Relaxed structures from a DFT study of N on O's site in amorphous InGaZnO4

They can include metastable forms and reference structures, such as a clean host or a free molecule. Learned potentials proposed many of the starting structures, and made any amorphous part.

A periodic cell (24 Ga, 24 In, 1 N, 95 O and 24 Zn atoms, charge +1), relaxed in r2SCAN:
168
Lattice="12.9342 0 0 0 12.9342 0 0 0 12.9342" pbc="T T T"
O 1.099 1.322 0.015
O 11.957 3.092 0.044
O 0.635 11.256 0.111
O 11.597 8.604 0.203
In 10.071 11.812 0.235
O 1.811 4.323 0.432
In 7.846 8.615 0.378
O 5.407 11.163 0.363
In 10.208 4.059 0.573
O 8.872 2.421 0.904
Zn 3.797 3.886 0.866
O 10.957 6.029 0.897
O 2.81 9.614 0.989
O 8.4 5.088 1.083
O 0.851 6.984 1.088
Zn 7.148 11.43 1.122
Zn 7.2 3.589 1.162
O 10.967 0.262 1.449
Zn 2.255 1.321 1.546
Zn 12.147 1.824 1.5
O 4.774 7.607 1.593
Ga 1.667 10.972 1.612
Ga 10.839 8.904 1.839
In 4.776 9.797 1.836
O 2.817 12.401 1.84
In 2.616 7.623 1.854
O 9.19 8.04 1.94
O 6.857 9.576 2.022
Zn 12.403 6.308 2.151
O 7.976 12.702 2.161
O 5.633 3.987 2.259
Ga 8.964 6.239 2.322
O 10.415 10.639 2.269
O 3.088 2.787 2.549
O 0.459 0.926 2.718
In 9.413 1.296 2.652
O 10.813 2.921 2.675
Zn 11.974 12.196 2.84
In 5.384 5.98 2.855
O 5.245 0.563 3.044
O 0.454 10.844 2.996
O 3.191 5.893 3.078
O 11.886 8.039 3.09
Zn 4.947 2.484 3.271
O 7.363 6.579 3.346
O 0.03 4.949 3.351
Ga 3.773 12.46 3.389
In 1.926 4.195 3.533
Zn 7.473 8.633 3.604
O 2.445 8.796 3.628
O 4.309 10.722 3.725
Ga 6.904 12.917 3.746
O 9.909 5.741 3.858
O 7.835 1.551 4.116
O 10.474 12.876 4.185
In 11.338 4.115 4.269
In 0.475 9.167 4.29
In 9.576 10.954 4.338
Ga 0.94 1.101 4.437
O 7.484 11.254 4.433
O 2.718 0.298 4.771
Zn 2.614 6.722 4.837
In 10.714 7.539 4.773
O 9.086 8.893 4.762
O 0.974 2.848 4.921
Zn 7.777 5.619 5.027
O 5.518 5.92 5.106
O 0.78 7.202 5.097
O 6.244 8.844 5.134
Ga 3.388 9.636 5.098
O 5.118 2.757 5.246
O 11.684 9.375 5.447
O 2.823 4.745 5.582
O 12.916 0.101 5.656
O 6.002 12.89 5.686
Ga 6.267 10.754 5.791
O 11.052 2.942 5.948
Ga 4.635 4.468 5.863
O 3.593 7.966 5.893
In 7.134 1.991 6.026
O 7.999 3.972 5.992
Ga 5.344 7.577 6.105
O 1.663 10.136 6.056
In 10.89 0.627 6.206
O 11.241 6.088 6.194
Zn 1.489 12.06 6.241
In 4.244 0.933 6.261
O 4.481 10.564 6.374
O 10.057 11.422 6.542
Zn 8.203 8.638 6.592
O 8.134 6.681 6.67
In 1.525 3.388 6.838
Ga 9.557 3.505 6.877
In 0.227 6.494 6.884
O 9.01 1.684 7.048
Ga 11.123 9.944 7.077
O 7.272 10.166 7.255
O 3.294 2.44 7.527
O 2.962 12.572 7.484
O 5.354 4.592 7.565
Zn 9.941 6.495 7.569
O 10.073 8.515 7.719
O 5.84 1.7 7.844
Zn 8.562 11.423 7.83
O 5.591 7.413 7.905
Ga 1.181 9.615 7.894
O 0.681 1.832 7.974
O 0.865 4.927 7.986
Ga 3.841 11.012 8.047
O 0.54 7.963 8.246
O 12.48 10.602 8.176
O 9.627 4.705 8.329
In 7.005 5.856 8.287
Ga 4.793 3.112 8.442
O 10.999 0.555 8.476
Zn 2.212 0.987 8.702
O 2.684 9.914 8.868
Zn 9.168 1.265 8.99
O 5.365 11.532 8.99
O 7.891 12.787 8.997
Zn 6.067 0.46 9.266
Ga 12.341 1.654 9.261
O 7.826 7.654 9.506
In 5.985 8.643 9.52
O 9.532 10.687 9.508
In 11.429 11.741 9.718
O 11.792 3.323 9.78
Zn 0.447 4.505 9.809
In 9.641 8.634 9.905
Ga 10.079 4.035 10.058
O 7.078 5.049 10.14
Zn 0.201 7.574 10.103
N 5.917 10.68 10.094
O 4.569 3.187 10.214
O 0.008 0.172 10.267
O 9.04 2.577 10.305
O 2.953 0.726 10.401
O 11.253 7.44 10.409
O 1.515 3.163 10.779
In 7.917 11.617 10.779
Ga 3.162 2.408 11.094
O 0.543 5.936 11.084
O 4.691 8.28 11.12
O 0.834 9.133 11.078
O 5.937 0.11 11.221
Zn 5.871 4.216 11.331
Zn 8.016 6.267 11.316
O 9.912 5.151 11.506
O 3.119 11.211 11.496
In 2.832 9.144 11.564
O 11.256 10.928 11.624
Ga 4.907 11.501 11.566
O 9.154 0.064 11.709
In 1.532 12.648 11.657
O 9.19 7.837 11.894
Zn 8.479 1.841 12.01
Ga 10.805 6.911 12.171
Ga 12.598 9.861 12.269
Zn 5.467 1.448 12.446
O 6.748 2.8 12.365
Ga 0.744 3.082 12.458
Ga 4.86 6.945 12.529
O 6.704 7.114 12.541
O 2.934 7.182 12.546
O 4.746 5.103 12.628
Ga 1.51 5.991 12.611
O 8.311 10.584 12.651
O 3.761 2.13 12.833

A periodic cell (24 Ga, 24 In, 1 N, 95 O and 24 Zn atoms, charge +1), relaxed in HSE06:
168
Lattice="12.9342 0 0 0 12.9342 0 0 0 12.9342" pbc="T T T"
O 1.11 1.319 -0.001
O 11.954 3.079 0.045
O 0.659 11.248 0.108
O 11.581 8.635 0.212
In 10.072 11.81 0.215
O 1.794 4.328 0.403
In 7.866 8.606 0.381
O 5.415 11.139 0.362
In 10.216 4.077 0.532
Zn 3.763 3.892 0.844
O 11.014 6.012 0.84
O 8.888 2.449 0.889
O 2.819 9.612 1.012
O 8.425 5.108 1.077
O 0.865 6.98 1.104
Zn 7.165 11.406 1.122
Zn 7.21 3.615 1.151
O 10.945 0.24 1.45
Zn 12.119 1.811 1.5
Zn 2.235 1.323 1.551
O 4.774 7.603 1.621
Ga 1.666 10.97 1.621
In 4.79 9.788 1.833
In 2.619 7.617 1.871
O 9.196 8.012 1.934
Ga 10.832 8.905 1.852
O 2.801 12.405 1.855
O 6.864 9.554 2.019
O 7.944 12.722 2.15
Zn 12.405 6.299 2.153
O 5.657 4.003 2.281
O 10.388 10.629 2.29
Ga 8.944 6.226 2.355
O 3.073 2.811 2.54
In 9.394 1.294 2.628
O 0.448 0.931 2.724
O 10.8 2.891 2.676
Zn 11.96 12.188 2.848
In 5.374 5.975 2.87
O 0.441 10.825 2.99
O 5.23 0.576 3.054
O 3.194 5.891 3.094
O 11.883 8.036 3.092
Zn 4.931 2.502 3.267
O 0.027 4.92 3.348
O 7.356 6.559 3.372
Ga 3.774 12.458 3.387
In 1.928 4.204 3.555
Zn 7.479 8.621 3.611
O 2.433 8.79 3.629
Ga 6.893 0.001 3.739
O 4.296 10.715 3.701
O 9.952 5.743 3.837
O 7.844 1.548 4.111
In 11.324 4.095 4.236
O 10.463 12.863 4.191
In 0.473 9.15 4.287
In 9.547 10.964 4.333
Ga 0.942 1.11 4.434
O 7.467 11.266 4.419
O 2.724 0.302 4.765
In 10.719 7.535 4.766
O 9.102 8.898 4.76
O 1.02 2.844 4.935
Zn 2.62 6.723 4.858
Zn 7.701 5.609 5.076
O 5.51 5.93 5.129
O 0.786 7.187 5.101
Ga 3.382 9.644 5.083
O 5.121 2.772 5.247
O 6.268 8.835 5.155
O 11.72 9.313 5.485
O 2.829 4.751 5.592
O 12.922 0.118 5.656
O 6.009 12.923 5.681
Ga 6.279 10.751 5.785
O 11.047 2.941 5.916
Ga 4.632 4.47 5.878
O 3.605 7.986 5.881
In 7.145 1.982 6.017
O 8.011 3.945 5.972
O 1.667 10.148 6.036
Ga 5.341 7.595 6.128
In 10.894 0.617 6.193
In 4.253 0.955 6.244
O 11.228 6.124 6.208
Zn 1.513 12.072 6.215
O 4.492 10.579 6.346
O 10.069 11.405 6.53
Zn 8.208 8.639 6.592
O 8.086 6.672 6.709
In 1.535 3.391 6.847
Ga 9.564 3.491 6.861
In 0.208 6.507 6.883
O 9.025 1.67 7.031
Ga 11.115 9.922 7.075
O 7.292 10.188 7.233
O 3.309 2.45 7.511
O 2.993 12.588 7.46
O 5.351 4.601 7.577
Zn 9.909 6.476 7.561
O 10.047 8.513 7.729
O 5.852 1.706 7.844
Zn 8.587 11.413 7.842
O 5.556 7.451 7.935
Ga 1.182 9.619 7.87
O 0.701 1.843 7.985
O 0.845 4.929 7.959
Ga 3.854 11.021 8.02
O 0.561 7.965 8.235
O 12.467 10.578 8.177
O 9.658 4.674 8.314
In 6.947 5.901 8.327
Ga 4.804 3.108 8.44
O 11.016 0.544 8.467
Zn 2.232 0.98 8.689
O 2.675 9.953 8.826
Zn 9.179 1.254 8.976
O 5.374 11.506 8.994
O 7.903 12.775 9.008
Zn 6.076 0.437 9.251
Ga 12.355 1.645 9.258
O 7.799 7.683 9.519
O 9.542 10.68 9.533
In 5.958 8.643 9.577
In 11.447 11.729 9.701
O 11.806 3.308 9.787
Zn 0.464 4.505 9.797
In 9.627 8.627 9.903
Ga 10.094 4.018 10.043
O 7.053 5.072 10.15
Zn 0.213 7.594 10.098
N 5.917 10.685 10.089
O 4.55 3.187 10.204
O 0.017 0.156 10.254
O 9.057 2.563 10.296
O 2.94 0.722 10.401
O 11.261 7.481 10.421
O 1.511 3.155 10.777
In 7.912 11.608 10.78
Ga 3.151 2.401 11.089
O 0.583 5.951 11.058
O 4.658 8.286 11.147
O 0.847 9.127 11.111
O 5.917 0.104 11.216
Zn 5.846 4.209 11.327
Zn 8.02 6.254 11.341
O 9.91 5.147 11.477
O 3.121 11.207 11.511
In 2.821 9.152 11.645
O 11.284 10.969 11.624
Ga 4.908 11.493 11.57
O 9.103 0.051 11.74
In 1.531 12.643 11.651
O 9.191 7.832 11.888
Zn 8.476 1.852 12.004
Ga 10.812 6.931 12.165
Ga 12.596 9.871 12.273
Zn 5.468 1.453 12.434
O 6.742 2.808 12.368
Ga 0.734 3.075 12.449
Ga 4.86 6.948 12.548
O 6.697 7.145 12.536
O 4.755 5.113 12.645
Ga 1.502 6.003 12.609
O 2.938 7.181 12.584
O 8.325 10.567 12.649
O 3.763 2.14 12.818

A periodic cell (24 Ga, 24 In, 96 O and 24 Zn atoms), relaxed in r2SCAN:
168
Lattice="12.9342 0 0 0 12.9342 0 0 0 12.9342" pbc="T T T"
O 8.428 10.748 0.004
O 1.115 1.368 0.058
O 1.999 4.374 0.231
O 11.544 8.621 0.212
O 0.529 11.273 0.154
O 12.063 3.261 0.275
In 7.784 8.763 0.285
O 5.356 11.224 0.334
In 10.217 11.871 0.312
In 10.18 4.099 0.624
O 8.847 2.474 0.949
Zn 3.848 3.765 0.912
O 0.967 6.931 0.926
O 8.296 5.126 1.024
O 10.85 6.104 0.978
O 2.701 9.558 1.079
Zn 7.134 3.578 1.157
Zn 7.056 11.477 1.229
O 10.994 0.365 1.53
Zn 2.179 1.298 1.647
O 4.632 7.525 1.607
Ga 1.587 10.943 1.636
Zn 12.133 1.964 1.701
In 4.667 9.83 1.739
O 2.759 12.374 1.842
O 9.087 8.115 1.897
Ga 10.78 8.908 1.854
Zn 12.452 6.325 2.039
In 2.523 7.63 1.993
O 6.719 9.56 1.994
O 7.936 12.741 2.238
Ga 8.883 6.299 2.251
O 10.469 10.663 2.333
O 5.631 3.92 2.367
O 3.05 2.799 2.566
In 9.365 1.34 2.712
O 0.458 0.973 2.814
O 10.723 3.009 2.761
In 5.297 5.912 2.931
Zn 11.968 12.255 2.929
O 5.213 0.519 3.092
O 11.86 8.015 3.086
O 0.423 10.877 3.064
O 3.111 5.882 3.174
Zn 4.901 2.426 3.348
O 12.93 4.962 3.316
O 7.258 6.588 3.303
Ga 3.724 12.425 3.395
In 1.877 4.171 3.611
Zn 7.399 8.635 3.56
O 2.323 8.751 3.706
O 4.232 10.676 3.695
O 9.764 5.806 3.837
Ga 6.872 12.918 3.812
O 10.416 -0.001 4.177
O 7.784 1.547 4.204
In 11.254 4.25 4.331
In 0.384 9.187 4.348
In 9.549 10.979 4.343
Ga 0.975 1.055 4.546
O 7.438 11.249 4.476
O 2.752 0.362 4.744
O 9.03 8.908 4.682
In 10.652 7.568 4.802
O 0.979 2.824 4.993
Zn 7.782 5.587 4.973
Zn 2.524 6.694 4.963
Ga 3.33 9.642 5.089
O 5.463 5.897 5.153
O 0.694 7.192 5.203
O 6.265 8.843 5.183
O 5.069 2.708 5.322
O 11.619 9.378 5.521
O 12.819 0.1 5.668
O 2.807 4.725 5.66
Ga 6.233 10.744 5.834
O 5.954 12.85 5.786
O 10.992 2.927 5.935
Ga 4.62 4.431 5.919
O 3.582 7.97 5.879
O 7.974 3.937 5.979
O 1.648 10.101 6.028
In 7.074 1.979 6.106
O 11.099 5.94 6.098
Ga 5.327 7.581 6.131
In 10.802 0.655 6.199
In 4.147 0.831 6.308
O 4.434 10.558 6.358
O 10.005 11.454 6.45
Zn 8.179 8.591 6.501
O 7.958 6.631 6.623
Zn 1.021 11.93 6.662
In 1.566 3.358 6.9
Ga 9.514 3.479 6.892
In 0.019 6.395 6.912
O 8.967 1.663 7.115
Ga 11.041 9.968 7.195
O 7.257 10.127 7.329
O 10.002 8.36 7.522
O 2.769 12.47 7.52
O 3.314 2.357 7.597
O 5.315 4.533 7.628
Zn 9.751 6.432 7.56
Ga 1.168 9.439 7.758
O 12.733 10.771 7.929
Zn 8.66 11.336 7.907
O 5.871 1.607 7.957
O 0.701 1.793 7.984
O 0.807 4.892 7.994
O 5.51 7.583 7.955
Ga 3.747 10.953 8.035
O 0.291 7.94 8.214
O 9.656 4.66 8.34
In 6.815 5.927 8.332
O 11.03 0.562 8.505
Ga 4.821 3.016 8.522
Zn 2.2 0.93 8.792
O 2.639 9.703 8.806
O 10.225 10.483 8.917
Zn 9.183 1.227 9.048
Zn 6.071 0.039 9.052
O 5.199 11.258 9.058
O 7.997 12.652 9.103
In 6.247 9.158 9.198
Ga 12.357 1.669 9.268
O 7.855 7.497 9.336
In 11.675 11.729 9.667
O 11.784 3.295 9.837
Zn 0.428 4.479 9.828
In 9.503 8.696 9.88
Ga 10.07 4.029 10.077
Zn 0.033 7.587 10.101
O 6.986 5.041 10.19
O 0.137 0.199 10.26
O 8.987 2.597 10.31
O 4.488 3.296 10.257
O 7.81 9.931 10.314
O 11.114 7.491 10.442
O 3.027 0.729 10.454
O 1.463 3.089 10.771
O 4.899 9.381 10.888
O 0.6 5.976 10.991
O 0.737 9.167 10.994
In 2.805 9.16 10.998
Ga 3.148 2.42 11.144
In 7.983 11.785 11.067
O 5.986 12.695 11.145
Zn 7.734 6.495 11.157
Zn 5.895 4.101 11.403
Ga 4.837 11.197 11.443
O 2.997 11.19 11.518
O 10.078 5.072 11.567
O 11.208 10.943 11.567
O 9.324 0.187 11.795
In 1.574 12.681 11.756
O 9.046 7.749 11.916
Zn 8.496 1.908 12.049
O 3.137 7.234 11.996
Ga 10.665 6.869 12.168
Zn 5.433 1.154 12.341
O 6.445 7.477 12.301
Ga 12.551 9.864 12.257
O 6.662 2.6 12.408
Ga 1.71 6.048 12.413
Ga 0.765 3.125 12.492
Ga 4.822 6.86 12.723
O 3.832 2.046 12.832
O 4.91 5.046 12.833

A periodic cell (24 Ga, 24 In, 1 N, 95 O and 24 Zn atoms, net moment 1 μB), relaxed in r2SCAN:
168
Lattice="12.9342 0 0 0 12.9342 0 0 0 12.9342" pbc="T T T"
O 1.106 1.388 0.048
O 0.458 11.287 0.122
O 12.073 3.257 0.232
O 2.006 4.38 0.263
O 11.576 8.604 0.252
In 7.753 8.695 0.316
In 10.189 11.82 0.32
O 5.348 11.275 0.432
In 10.218 4.084 0.622
O 8.243 5.243 0.811
Zn 3.843 3.765 0.906
O 0.971 6.938 0.926
O 8.823 2.549 0.969
O 10.881 6.066 0.986
Zn 7.114 3.634 1.133
O 2.689 9.553 1.092
Zn 7.094 11.421 1.276
O 10.999 0.359 1.483
Zn 2.193 1.313 1.632
Zn 12.166 1.936 1.64
O 4.617 7.52 1.594
Ga 1.581 10.97 1.569
In 4.65 9.819 1.77
O 2.765 12.386 1.812
O 9.08 8.107 1.909
Ga 10.777 8.893 1.88
In 2.514 7.626 2.019
O 6.701 9.532 2.009
Zn 12.477 6.315 2.07
Ga 8.856 6.288 2.193
O 7.934 12.79 2.169
O 10.445 10.657 2.261
O 5.65 3.949 2.372
O 3.077 2.808 2.563
In 9.396 1.34 2.695
O 10.761 3.01 2.713
O 0.472 0.985 2.805
Zn 11.978 12.262 2.912
In 5.255 5.927 2.968
O 0.436 10.886 2.999
O 5.227 0.527 3.086
O 11.825 7.975 3.114
O 3.09 5.917 3.239
O 7.237 6.56 3.246
Zn 4.93 2.439 3.342
O 0.04 4.964 3.328
Ga 3.728 12.435 3.37
In 1.915 4.177 3.634
Zn 7.406 8.599 3.555
O 9.728 5.761 3.742
O 4.2 10.675 3.697
O 2.304 8.692 3.764
Ga 6.907 12.923 3.771
O 10.426 12.909 4.132
O 7.801 1.552 4.179
In 11.29 4.213 4.321
In 0.347 9.232 4.316
In 9.651 10.918 4.371
O 7.478 11.252 4.441
Ga 0.983 1.07 4.542
O 2.77 0.397 4.705
O 9.013 8.849 4.72
Zn 7.877 5.549 4.9
In 10.65 7.495 4.853
O 1.018 2.834 5.003
Zn 2.372 6.742 5.072
Ga 3.327 9.625 5.104
O 5.441 5.928 5.166
O 6.207 8.841 5.16
O 11.504 9.852 5.171
O 5.078 2.766 5.323
O 0.541 7.317 5.322
O 12.83 0.111 5.658
O 2.789 4.784 5.721
Ga 6.222 10.824 5.786
O 5.943 12.859 5.758
O 11.008 2.789 5.865
O 8.043 3.923 5.924
Ga 4.611 4.482 5.967
O 11.051 5.648 5.966
O 3.543 7.968 5.976
O 1.663 10.102 6.033
In 7.104 2.008 6.081
In 10.789 0.631 6.163
Ga 5.294 7.566 6.155
In 4.148 0.917 6.263
O 4.438 10.556 6.345
Zn 7.943 8.544 6.378
O 7.979 6.632 6.512
O 9.989 11.509 6.483
Zn 1.004 11.905 6.623
Ga 9.59 3.466 6.839
In 1.487 3.443 6.921
In 12.662 6.529 7.02
O 10.906 8.034 7.018
Ga 11.137 9.958 7.017
O 8.958 1.659 7.116
O 7.26 10.145 7.265
O 2.742 12.563 7.444
O 3.294 2.447 7.577
Zn 9.729 6.462 7.601
O 5.387 4.604 7.659
Ga 1.264 9.391 7.766
O 5.857 1.639 7.917
O 12.759 10.685 7.877
Zn 8.69 11.295 7.902
O 0.66 1.841 8.011
O 0.57 4.912 7.972
O 5.685 7.653 7.983
Ga 3.708 11.076 7.968
O 9.724 4.578 8.313
O 0.713 7.791 8.321
In 6.973 5.996 8.426
O 10.996 0.485 8.511
Ga 4.83 3.068 8.489
Zn 2.196 1.005 8.745
O 2.681 9.832 8.838
O 10.241 10.219 8.752
O 5.193 11.364 8.94
Zn 6.101 0.108 9.048
Zn 9.163 1.216 9.026
O 8.585 7.247 8.963
In 6.067 9.388 9.102
O 8.009 12.602 9.115
Ga 12.313 1.6 9.279
In 11.62 11.605 9.576
Zn 0.387 4.45 9.813
O 11.773 3.209 9.94
Ga 10.066 3.984 10.059
Zn 0.164 7.545 10.13
In 9.554 8.644 10.091
O 0.065 0.099 10.232
O 4.517 3.253 10.241
N 7.789 9.857 10.216
O 8.96 2.562 10.319
O 7.019 5.164 10.302
O 2.978 0.714 10.416
O 11.259 7.558 10.558
O 1.504 3.117 10.762
O 4.894 9.507 10.927
O 0.757 9.189 11.005
In 2.81 9.218 11.03
Ga 3.162 2.391 11.124
O 0.57 5.904 11.056
In 7.921 11.755 11.091
O 5.947 12.713 11.155
Zn 5.861 4.124 11.368
O 10.01 5.071 11.549
O 11.112 10.847 11.491
O 2.96 11.233 11.641
Ga 4.785 11.279 11.591
Zn 7.996 6.042 11.705
In 1.502 12.701 11.723
O 9.231 0.152 11.873
O 3.15 7.249 11.969
O 9.095 7.677 12.002
Zn 8.489 1.91 12.075
Ga 10.79 6.899 12.229
Ga 12.516 9.853 12.227
O 6.485 7.409 12.274
Zn 5.459 1.188 12.372
O 6.663 2.643 12.396
Ga 1.737 6.048 12.426
Ga 0.784 3.154 12.469
Ga 4.835 6.86 12.706
O 3.828 2.041 12.822
O 4.889 5.043 12.819
O 8.39 10.664 12.918

A periodic cell (24 Ga, 24 In, 1 N, 95 O and 24 Zn atoms, net moment 1 μB), relaxed in HSE06:
168
Lattice="12.9342 0 0 0 12.9342 0 0 0 12.9342" pbc="T T T"
O 1.125 1.389 0.036
O 0.483 11.279 0.122
O 12.067 3.243 0.236
O 1.99 4.39 0.249
O 11.574 8.622 0.259
In 7.762 8.691 0.325
In 10.18 11.815 0.31
O 5.351 11.253 0.45
In 10.221 4.095 0.603
O 8.258 5.244 0.823
Zn 3.818 3.765 0.889
O 0.996 6.932 0.94
O 8.839 2.56 0.962
O 10.909 6.056 0.96
Zn 7.118 3.64 1.122
O 2.707 9.553 1.126
Zn 7.109 11.405 1.287
O 10.979 0.341 1.484
Zn 2.165 1.309 1.648
O 4.612 7.508 1.612
Ga 1.59 10.965 1.576
Zn 12.131 1.933 1.653
In 4.661 9.81 1.785
O 2.753 12.39 1.833
O 9.085 8.087 1.899
Ga 10.773 8.891 1.887
In 2.521 7.629 2.032
O 6.704 9.518 2.012
Zn 12.486 6.308 2.068
Ga 8.832 6.282 2.213
O 7.907 12.806 2.173
O 10.423 10.648 2.264
O 5.652 3.956 2.373
O 3.059 2.821 2.562
In 9.382 1.335 2.69
O 10.742 2.999 2.729
O 0.455 0.992 2.816
Zn 11.969 12.252 2.907
In 5.247 5.916 2.977
O 0.426 10.867 2.989
O 5.221 0.531 3.116
O 11.814 7.969 3.121
O 3.087 5.913 3.245
Zn 4.914 2.449 3.34
O 0.032 4.946 3.333
O 7.223 6.553 3.258
Ga 3.729 12.431 3.375
In 1.91 4.182 3.643
Zn 7.401 8.59 3.564
O 4.188 10.668 3.689
O 9.717 5.763 3.75
O 2.292 8.688 3.769
Ga 6.905 12.931 3.781
O 10.416 12.899 4.134
O 7.807 1.547 4.193
In 11.274 4.214 4.315
In 0.341 9.226 4.314
In 9.652 10.916 4.38
Ga 0.983 1.077 4.545
O 7.48 11.266 4.456
O 2.769 0.4 4.703
O 9.021 8.85 4.713
Zn 7.876 5.544 4.92
In 10.649 7.497 4.853
O 1.05 2.832 5.014
Zn 2.38 6.743 5.079
Ga 3.32 9.623 5.099
O 5.427 5.933 5.169
O 6.217 8.842 5.172
O 11.51 9.85 5.173
O 5.081 2.773 5.325
O 0.548 7.322 5.324
O 12.831 0.128 5.666
O 2.792 4.783 5.724
O 10.998 2.787 5.848
Ga 6.226 10.83 5.796
O 5.934 12.864 5.774
O 8.047 3.911 5.936
O 11.062 5.66 5.948
Ga 4.61 4.485 5.972
O 3.553 7.973 5.97
O 1.662 10.099 6.033
In 10.789 0.63 6.148
In 7.109 2.008 6.083
In 4.147 0.926 6.244
Ga 5.298 7.572 6.157
O 4.438 10.553 6.327
Zn 7.948 8.546 6.37
O 7.956 6.631 6.529
O 10.004 11.504 6.484
Zn 0.996 11.9 6.617
Ga 9.593 3.447 6.841
In 1.501 3.443 6.924
In 12.666 6.527 7.004
O 10.89 8.033 7.005
Ga 11.141 9.951 7.017
O 8.968 1.644 7.106
O 7.269 10.151 7.263
O 2.747 12.562 7.427
O 3.31 2.44 7.561
Zn 9.72 6.438 7.592
O 5.378 4.614 7.663
Ga 1.258 9.391 7.762
O 5.883 1.653 7.919
O 12.758 10.683 7.876
Ga 3.704 11.073 7.944
Zn 8.704 11.292 7.902
O 0.678 1.861 8.029
O 0.583 4.919 7.951
O 5.686 7.679 7.986
O 9.763 4.557 8.304
O 0.677 7.804 8.309
In 6.948 6.025 8.443
O 11.011 0.484 8.516
Ga 4.84 3.067 8.479
Zn 2.211 0.995 8.732
O 2.679 9.835 8.823
O 10.254 10.215 8.761
O 5.197 11.365 8.893
Zn 6.114 0.099 9.028
Zn 9.171 1.205 9.02
O 8.595 7.219 8.971
In 6.065 9.415 9.095
O 8.017 12.591 9.126
Ga 12.326 1.598 9.283
In 11.623 11.608 9.572
Zn 0.41 4.453 9.799
O 11.791 3.208 9.943
Ga 10.087 3.977 10.056
Zn 0.157 7.557 10.13
In 9.548 8.629 10.073
O 0.068 0.09 10.229
O 4.51 3.235 10.226
N 7.793 9.852 10.204
O 8.99 2.553 10.315
O 6.983 5.192 10.303
O 2.959 0.714 10.418
O 11.256 7.579 10.576
O 1.503 3.123 10.771
O 4.886 9.53 10.902
O 0.604 5.918 11.031
O 0.77 9.186 11.018
In 2.814 9.229 11.014
Ga 3.151 2.388 11.117
In 7.907 11.742 11.091
O 5.941 12.69 11.16
Zn 5.831 4.13 11.359
O 9.998 5.069 11.539
O 11.14 10.879 11.5
O 2.956 11.234 11.644
Ga 4.777 11.273 11.623
Zn 7.998 6.049 11.693
In 1.497 12.7 11.721
O 9.192 0.132 11.892
O 3.158 7.268 11.972
O 9.088 7.688 11.993
Zn 8.499 1.914 12.07
Ga 10.78 6.919 12.237
Ga 12.523 9.859 12.231
Zn 5.472 1.208 12.342
O 6.48 7.424 12.303
O 6.673 2.659 12.382
Ga 1.742 6.061 12.419
Ga 0.778 3.152 12.472
Ga 4.834 6.864 12.718
O 3.841 2.053 12.799
O 4.874 5.052 12.817
O 8.386 10.652 12.913
